Relaxed structures from a DFT study of Mo at the coincidence interface of Cu(111) with β-Si3N4(0001)

They can include metastable forms and reference structures, such as a clean host or a free molecule. Learned potentials proposed many of the starting structures, and made any amorphous part.

A slab (Cu59MoN32Si24, net moment 2.1 μB), relaxed in r2SCAN with the first 23 atoms held:
116
Lattice="7.5849 0 0 -3.7924 6.5687 0 0 0 37.65" pbc="T T F"
N 2.398 0.211 15.464
N 6.218 1.977 15.464
Si 0.215 2.674 15.516
N 0.006 4.386 15.549
N 2.779 4.402 15.464
Si -1.581 5.061 15.516
Si 1.384 5.423 15.516
Si 2.376 1.151 16.909
Si 5.415 1.488 16.909
N 1.024 2.183 16.947
N 3.798 2.197 16.91
Si 3.604 3.951 16.909
N -2.411 4.607 16.947
N 1.406 6.37 16.947
Cu 0.073 2.856 18.585
Cu -1.353 5.094 18.585
Cu 1.298 5.21 18.585
Cu 3.698 0.677 18.944
Cu 5.165 2.87 18.944
Cu 2.532 3.043 18.944
Cu 1.276 0.68 18.962
Cu 6.373 0.77 18.962
Cu 3.747 5.14 18.962
N 0.006 4.386 6.496
N 2.368 0.26 6.713
N 6.191 1.925 6.712
N 2.837 4.404 6.712
Si -0.025 2.709 6.966
Si 1.473 5.197 6.966
Si -1.43 5.251 6.967
Si 2.404 1.184 8.117
Si 5.373 1.495 8.116
Si 3.619 3.911 8.116
N 3.798 2.196 8.158
N 1.031 2.269 8.218
N -2.34 4.557 8.218
N 1.327 6.332 8.218
N 2.35 0.248 9.641
N 6.21 1.916 9.641
N 0.006 4.386 9.644
N 2.835 4.426 9.641
Si 0.184 2.659 9.695
Si -1.579 5.095 9.695
Si 1.413 5.404 9.695
Si 2.412 1.17 11.101
Si 5.38 1.509 11.101
N 1.013 2.193 11.131
N 3.798 2.197 11.111
Si 3.603 3.911 11.101
N -2.397 4.61 11.131
N 1.401 6.355 11.131
N 2.386 0.226 12.563
N 6.211 1.959 12.563
Si 0.203 2.672 12.588
N 0.006 4.386 12.589
N 2.797 4.405 12.563
Si -1.577 5.072 12.588
Si 1.392 5.414 12.588
Si 2.409 1.169 14.017
Si 5.383 1.508 14.017
N 1.01 2.185 14.038
N 3.798 2.196 14.043
Si 3.603 3.913 14.017
N -2.403 4.617 14.038
N 1.41 6.357 14.038
Cu 0 4.385 20.654
Cu -1.221 2.212 20.943
Cu 1.258 2.209 20.923
Cu -2.519 4.381 20.929
Cu 2.49 4.413 20.94
Cu -1.271 6.524 20.936
Cu 1.254 6.565 20.928
Cu 0.001 0.006 20.981
Cu 3.794 2.195 20.958
Cu -0.007 1.474 23.006
Cu 2.511 1.456 22.977
Cu 5.057 1.469 22.992
Cu -1.259 3.667 22.959
Cu 1.235 3.667 22.956
Cu 3.776 3.666 22.991
Cu -2.536 5.841 23.007
Cu -0.01 5.83 22.96
Cu 2.514 5.847 23.004
Cu 3.776 0.737 25.034
Cu -0.015 2.935 25.048
Cu 2.505 2.925 25.033
Cu 5.043 2.936 25.04
Cu -1.278 5.115 25.047
Cu 1.243 5.119 25.049
Cu 1.235 0.737 25.059
Cu 6.304 0.734 25.067
Cu 3.777 5.121 25.065
Cu 2.5 0.015 27.09
Cu 5.033 0.007 27.125
Cu 1.241 2.193 27.098
Cu 3.777 2.201 27.091
Cu 6.307 2.209 27.102
Cu -0.024 4.388 27.114
Cu 2.505 4.391 27.116
Cu 5.046 4.393 27.111
Cu 7.544 0 27.164
Cu 2.512 1.473 29.134
Cu 5.068 1.497 29.14
Cu 3.81 3.671 29.137
Cu -0.02 1.5 29.187
Cu 1.194 3.626 29.165
Cu -1.268 3.671 29.201
Cu -2.522 5.841 29.182
Cu -0.077 5.827 29.163
Mo 2.439 5.809 29.457
Cu 1.316 0.781 31.137
Cu 3.845 0.775 31.114
Cu 2.574 2.975 31.11
Cu 5.021 2.918 31.152
Cu 6.403 0.859 31.33
Cu 3.94 5.144 31.32

A slab (Cu59MoN32Si24, net moment 2 μB), relaxed in r2SCAN with the first 23 atoms held:
116
Lattice="7.5849 0 0 -3.7924 6.5687 0 0 0 37.65" pbc="T T F"
N 2.398 0.211 15.464
N 6.218 1.977 15.464
Si 0.215 2.674 15.516
N 0.006 4.386 15.549
N 2.779 4.402 15.464
Si -1.581 5.061 15.516
Si 1.384 5.423 15.516
Si 2.376 1.151 16.909
Si 5.415 1.488 16.909
N 1.024 2.183 16.947
N 3.798 2.197 16.91
Si 3.604 3.951 16.909
N -2.411 4.607 16.947
N 1.406 6.37 16.947
Cu 0.073 2.856 18.585
Cu -1.353 5.094 18.585
Cu 1.298 5.21 18.585
Cu 3.698 0.677 18.944
Cu 5.165 2.87 18.944
Cu 2.532 3.043 18.944
Cu 1.276 0.68 18.962
Cu 6.373 0.77 18.962
Cu 3.747 5.14 18.962
Mo 7.391 0.311 6.108
N 0.109 4.445 6.497
Si 0.32 2.673 6.678
Si 1.554 5.54 6.686
N 1.984 0.119 6.79
N 3.077 4.785 6.774
N 6.394 1.82 6.865
Si -1.32 5.14 7.068
N 3.768 2.201 8.009
Si 2.352 1.181 8.13
Si 3.654 3.943 8.125
Si 5.339 1.506 8.19
N 1.093 2.346 8.238
N 1.253 6.367 8.23
N -2.246 4.403 8.276
N 2.334 0.231 9.633
N 2.86 4.449 9.621
N 6.215 1.931 9.653
Si 0.2 2.681 9.663
N 0.026 4.397 9.688
Si -1.552 5.066 9.735
Si 1.416 5.416 9.661
Si 2.401 1.17 11.096
Si 5.388 1.502 11.11
N 1.006 2.19 11.124
N 3.798 2.192 11.07
Si 3.603 3.912 11.096
N 1.417 6.352 11.125
N -2.397 4.605 11.153
N 2.39 0.227 12.561
N 6.208 1.964 12.568
Si 0.204 2.672 12.583
N 0.007 4.387 12.598
N 2.795 4.396 12.558
Si -1.574 5.073 12.601
Si 1.393 5.413 12.581
Si 2.408 1.17 14.016
Si 5.383 1.505 14.019
N 1.009 2.183 14.036
N 3.799 2.196 14.036
Si 3.601 3.912 14.016
N -2.406 4.619 14.043
N 1.414 6.355 14.035
Cu 0.005 4.387 20.654
Cu -1.215 2.214 20.941
Cu 1.266 2.209 20.927
Cu -2.512 4.382 20.926
Cu 2.495 4.416 20.941
Cu -1.266 6.527 20.939
Cu 1.258 6.567 20.927
Cu 0.004 0.008 20.982
Cu 3.796 2.197 20.957
Cu 0.001 1.477 23.009
Cu 2.521 1.46 22.989
Cu 5.066 1.471 22.987
Cu -1.25 3.669 22.958
Cu 1.245 3.67 22.955
Cu 3.782 3.669 22.989
Cu -2.528 5.843 23.005
Cu -0.001 5.83 22.957
Cu 2.519 5.851 23.006
Cu 3.794 0.736 25.035
Cu 2.514 2.931 25.038
Cu 5.055 2.936 25.034
Cu -1.265 5.116 25.04
Cu 1.252 0.742 25.065
Cu 6.318 0.737 25.065
Cu 0 2.936 25.052
Cu 1.255 5.119 25.051
Cu 3.787 5.127 25.064
Cu 2.519 0.011 27.087
Cu 5.052 0.007 27.113
Cu -1.267 2.204 27.103
Cu 1.245 2.207 27.127
Cu 3.78 2.204 27.086
Cu -2.535 4.396 27.096
Cu -0.01 4.393 27.112
Cu 2.512 4.4 27.116
Cu 7.564 0.019 27.155
Cu 2.503 1.466 29.118
Cu 5.083 1.453 29.128
Cu 3.779 3.68 29.117
Cu -1.255 3.669 29.158
Cu 1.233 3.677 29.205
Cu -2.521 5.846 29.151
Cu -0.005 5.832 29.16
Cu -0.036 1.494 29.258
Cu 2.488 5.864 29.263
Cu 1.353 0.681 31.106
Cu 3.808 0.77 31.07
Cu 2.589 2.893 31.112
Cu 5.034 2.9 31.069
Cu 3.896 5.069 31.107

A slab (Cu60MoN32Si24, net moment 2 μB), relaxed in r2SCAN with the first 23 atoms held:
117
Lattice="7.5849 0 0 -3.7924 6.5687 0 0 0 37.65" pbc="T T F"
N 2.398 0.211 15.464
N 6.218 1.977 15.464
Si 0.215 2.674 15.516
N 0.006 4.386 15.549
N 2.779 4.402 15.464
Si -1.581 5.061 15.516
Si 1.384 5.423 15.516
Si 2.376 1.151 16.909
Si 5.415 1.488 16.909
N 1.024 2.183 16.947
N 3.798 2.197 16.91
Si 3.604 3.951 16.909
N -2.411 4.607 16.947
N 1.406 6.37 16.947
Cu 0.073 2.856 18.585
Cu -1.353 5.094 18.585
Cu 1.298 5.21 18.585
Cu 3.698 0.677 18.944
Cu 5.165 2.87 18.944
Cu 2.532 3.043 18.944
Cu 1.276 0.68 18.962
Cu 6.373 0.77 18.962
Cu 3.747 5.14 18.962
Mo 3.635 6.251 6.109
N -0.097 4.446 6.498
Si -1.767 5.15 6.686
Si 1.332 5.514 6.679
N 1.919 0.278 6.775
N 6.506 1.663 6.791
N 2.826 4.632 6.865
Si 0.016 2.861 7.069
N 3.81 2.169 8.01
Si 2.359 1.198 8.125
Si 5.401 1.452 8.13
Si 3.626 3.876 8.191
N -2.332 4.476 8.23
N 1.229 6.348 8.238
N 1.118 2.428 8.276
N 2.317 0.258 9.621
N 6.233 1.911 9.633
Si 0.197 2.697 9.736
N -0.013 4.399 9.689
N 2.821 4.422 9.653
Si -1.59 5.092 9.661
Si 1.386 5.407 9.664
Si 2.411 1.169 11.096
Si 5.386 1.5 11.097
N 3.803 2.198 11.071
Si 3.605 3.92 11.11
N -2.402 4.625 11.125
N 1.407 6.351 11.124
N 1.018 2.195 11.154
N 2.396 0.228 12.558
N 6.208 1.962 12.561
Si 0.201 2.675 12.602
N 0.005 4.386 12.599
N 2.795 4.4 12.568
Si -1.577 5.074 12.581
Si 1.391 5.415 12.583
Si 2.412 1.168 14.016
Si 5.383 1.506 14.017
N 1.01 2.18 14.043
N 3.799 2.197 14.037
Si 3.605 3.915 14.019
N -2.403 4.621 14.035
N 1.412 6.356 14.036
Cu 0.005 4.387 20.654
Cu -1.215 2.215 20.94
Cu 1.266 2.21 20.926
Cu -2.511 4.383 20.927
Cu 2.494 4.416 20.94
Cu -1.267 6.528 20.94
Cu 1.258 6.567 20.927
Cu 0.004 0.008 20.981
Cu 3.797 2.197 20.958
Cu 0.002 1.477 23.006
Cu 2.522 1.46 22.987
Cu 5.067 1.471 22.989
Cu -1.251 3.67 22.96
Cu 1.245 3.67 22.956
Cu 3.783 3.669 22.988
Cu -2.527 5.843 23.007
Cu -0.002 5.832 22.959
Cu 2.52 5.85 23.005
Cu 3.792 0.737 25.037
Cu -0.002 2.937 25.05
Cu 2.516 2.931 25.035
Cu 5.053 2.938 25.037
Cu 1.253 5.121 25.049
Cu 1.254 0.742 25.062
Cu 6.319 0.737 25.062
Cu -1.266 5.117 25.051
Cu 3.79 5.125 25.061
Cu 2.519 0.012 27.103
Cu 5.047 0.011 27.11
Cu 7.575 0.014 27.141
Cu -1.272 2.205 27.1
Cu 1.253 2.207 27.111
Cu 3.782 2.203 27.096
Cu -2.535 4.395 27.112
Cu -0.01 4.392 27.124
Cu 2.517 4.394 27.1
Cu 2.497 1.465 29.137
Cu 5.06 1.467 29.137
Cu 3.777 3.685 29.137
Cu -0.016 1.512 29.185
Cu -1.263 3.674 29.186
Cu 1.235 3.676 29.188
Cu -2.512 5.839 29.184
Cu -0.015 5.836 29.186
Cu 2.483 5.835 29.187
Cu 1.248 0.746 31.134
Cu 6.308 0.743 31.136
Cu 3.779 0.787 31.123
Cu 2.553 2.913 31.124
Cu 5.005 2.912 31.123
Cu 3.781 5.127 31.135

A slab (Cu59MoN32Si24, net moment 3.8 μB), relaxed in r2SCAN with the first 23 atoms held:
116
Lattice="7.5849 0 0 -3.7924 6.5687 0 0 0 37.65" pbc="T T F"
N 2.398 0.211 15.464
N 6.218 1.977 15.464
Si 0.215 2.674 15.516
N 0.006 4.386 15.549
N 2.779 4.402 15.464
Si -1.581 5.061 15.516
Si 1.384 5.423 15.516
Si 2.376 1.151 16.909
Si 5.415 1.488 16.909
N 1.024 2.183 16.947
N 3.798 2.197 16.91
Si 3.604 3.951 16.909
N -2.411 4.607 16.947
N 1.406 6.37 16.947
Cu 0.073 2.856 18.585
Cu -1.353 5.094 18.585
Cu 1.298 5.21 18.585
Cu 3.698 0.677 18.944
Cu 5.165 2.87 18.944
Cu 2.532 3.043 18.944
Cu 1.276 0.68 18.962
Cu 6.373 0.77 18.962
Cu 3.747 5.14 18.962
N 0.006 4.387 6.497
N 2.367 0.261 6.714
N 6.191 1.926 6.713
N 2.837 4.405 6.713
Si -0.025 2.71 6.967
Si 1.473 5.198 6.966
Si -1.43 5.252 6.967
Si 2.403 1.185 8.118
Si 5.373 1.496 8.117
Si 3.618 3.912 8.117
N 3.798 2.197 8.159
N 1.031 2.27 8.219
N -2.34 4.558 8.219
N 1.327 6.333 8.218
N 2.349 0.249 9.642
N 6.21 1.917 9.642
N 0.006 4.387 9.645
N 2.835 4.427 9.642
Si 0.184 2.66 9.696
Si -1.579 5.096 9.695
Si 1.412 5.405 9.695
Si 2.412 1.171 11.102
Si 5.38 1.509 11.102
N 1.014 2.194 11.132
N 3.798 2.197 11.113
Si 3.603 3.911 11.101
N -2.397 4.61 11.132
N 1.4 6.356 11.132
N 2.386 0.226 12.564
N 6.212 1.959 12.564
Si 0.203 2.672 12.589
N 0.006 4.386 12.59
N 2.797 4.406 12.564
Si -1.577 5.072 12.588
Si 1.391 5.414 12.589
Si 2.409 1.169 14.017
Si 5.383 1.508 14.017
N 1.011 2.185 14.038
N 3.798 2.197 14.043
Si 3.603 3.913 14.017
N -2.403 4.616 14.038
N 1.409 6.357 14.038
Cu 0.006 4.385 20.653
Cu -1.214 2.213 20.941
Cu 1.268 2.208 20.927
Cu -2.51 4.381 20.926
Cu 2.496 4.414 20.94
Cu -1.264 6.526 20.938
Cu 1.261 6.566 20.928
Cu 0.005 0.007 20.98
Cu 3.798 2.196 20.959
Cu 0.005 1.473 23.008
Cu 2.525 1.456 22.988
Cu 5.07 1.468 22.991
Cu -1.247 3.666 22.959
Cu 1.249 3.666 22.958
Cu 3.787 3.667 22.988
Cu -2.526 5.841 23.001
Cu 0.003 5.828 22.958
Cu 2.524 5.848 23.006
Cu 3.797 0.733 25.04
Cu -0.002 2.932 25.05
Cu 2.522 2.925 25.034
Cu 5.058 2.933 25.039
Cu -1.266 5.115 25.038
Cu 1.256 5.12 25.048
Cu 1.256 0.735 25.061
Cu 6.32 0.735 25.072
Cu 3.795 5.125 25.06
Cu 2.526 0.01 27.098
Cu 5.053 0.004 27.13
Cu -1.264 2.201 27.12
Cu 1.257 2.193 27.1
Cu 3.793 2.194 27.102
Cu -2.531 4.387 27.107
Cu -0.021 4.397 27.101
Cu 2.527 4.394 27.088
Cu 7.572 0.013 27.154
Cu 2.51 1.466 29.148
Cu 1.222 3.682 29.104
Cu 3.782 3.67 29.147
Cu 0.005 1.512 29.227
Cu 5.077 1.455 29.164
Cu -1.26 3.67 29.201
Cu -2.503 5.832 29.152
Cu -0.011 5.833 29.201
Cu 2.493 5.816 29.228
Cu 1.284 0.653 31.165
Cu 6.334 0.724 31.178
Cu 3.786 0.796 31.158
Cu 5 2.899 31.157
Cu 3.878 5.135 31.165
Mo 2.338 3.032 31.326

A slab (Cu59MoN32Si24, net moment 2.7 μB), relaxed in r2SCAN with the first 23 atoms held:
116
Lattice="7.5849 0 0 -3.7924 6.5687 0 0 0 37.65" pbc="T T F"
N 2.398 0.211 15.464
N 6.218 1.977 15.464
Si 0.215 2.674 15.516
N 0.006 4.386 15.549
N 2.779 4.402 15.464
Si -1.581 5.061 15.516
Si 1.384 5.423 15.516
Si 2.376 1.151 16.909
Si 5.415 1.488 16.909
N 1.024 2.183 16.947
N 3.798 2.197 16.91
Si 3.604 3.951 16.909
N -2.411 4.607 16.947
N 1.406 6.37 16.947
Cu 0.073 2.856 18.585
Cu -1.353 5.094 18.585
Cu 1.298 5.21 18.585
Cu 3.698 0.677 18.944
Cu 5.165 2.87 18.944
Cu 2.532 3.043 18.944
Cu 1.276 0.68 18.962
Cu 6.373 0.77 18.962
Cu 3.747 5.14 18.962
N 0.006 4.386 6.497
N 2.368 0.26 6.713
N 6.191 1.925 6.713
N 2.837 4.404 6.713
Si -0.025 2.709 6.966
Si 1.474 5.197 6.966
Si -1.43 5.251 6.967
Si 2.404 1.184 8.117
Si 5.373 1.495 8.116
Si 3.619 3.911 8.117
N 3.799 2.196 8.158
N 1.031 2.268 8.218
N -2.34 4.557 8.218
N 1.327 6.332 8.218
N 2.35 0.248 9.641
N 6.211 1.916 9.641
N 0.006 4.386 9.645
N 2.835 4.425 9.641
Si 0.184 2.659 9.695
Si -1.579 5.095 9.695
Si 1.413 5.404 9.695
Si 2.412 1.17 11.101
Si 5.381 1.509 11.101
N 1.014 2.193 11.132
N 3.799 2.196 11.112
Si 3.603 3.91 11.101
N -2.397 4.61 11.132
N 1.402 6.355 11.132
N 2.387 0.225 12.563
N 6.211 1.959 12.563
Si 0.203 2.672 12.588
N 0.006 4.386 12.589
N 2.797 4.405 12.563
Si -1.577 5.072 12.588
Si 1.392 5.414 12.588
Si 2.409 1.169 14.017
Si 5.383 1.507 14.017
N 1.011 2.185 14.038
N 3.799 2.196 14.044
Si 3.603 3.913 14.017
N -2.403 4.617 14.038
N 1.41 6.357 14.038
Cu 0.006 4.388 20.654
Cu -1.213 2.217 20.939
Cu 1.268 2.21 20.926
Cu -2.51 4.383 20.927
Cu 2.497 4.416 20.94
Cu -1.265 6.529 20.94
Cu 1.259 6.567 20.926
Cu 0.004 0.01 20.98
Cu 3.796 2.198 20.957
Cu 0.004 1.478 23.004
Cu 2.524 1.461 22.989
Cu 5.067 1.472 22.985
Cu -1.247 3.67 22.959
Cu 1.249 3.669 22.956
Cu 3.785 3.669 22.989
Cu -2.526 5.844 23.004
Cu 0.001 5.83 22.959
Cu 2.521 5.85 23.003
Cu 3.791 0.739 25.034
Cu 2.518 2.932 25.046
Cu 5.054 2.94 25.033
Cu -1.264 5.117 25.046
Cu 1.258 5.118 25.05
Cu 6.318 0.74 25.051
Cu 1.256 0.751 25.062
Cu 0.005 2.937 25.051
Cu 3.785 5.122 25.062
Cu -0.001 0.011 27.112
Cu 2.515 0.012 27.09
Cu 5.051 0.016 27.093
Cu -1.271 2.204 27.083
Cu 3.79 2.201 27.096
Cu -2.535 4.401 27.1
Cu 0.006 4.386 27.129
Cu 2.511 4.382 27.145
Cu 1.265 2.222 27.155
Cu -0.03 1.476 29.145
Cu 5.072 1.464 29.137
Cu -1.276 3.678 29.145
Cu -0.023 5.852 29.144
Cu 2.512 5.873 29.144
Cu 2.549 1.44 29.156
Cu 3.827 3.657 29.156
Cu -2.513 5.842 29.208
Mo 1.249 3.672 29.56
Cu 3.891 0.669 31.133
Cu 6.36 0.717 31.145
Cu 1.255 0.825 31.127
Cu 5.169 2.882 31.133
Cu 3.713 5.085 31.127
Cu 2.793 2.777 31.334
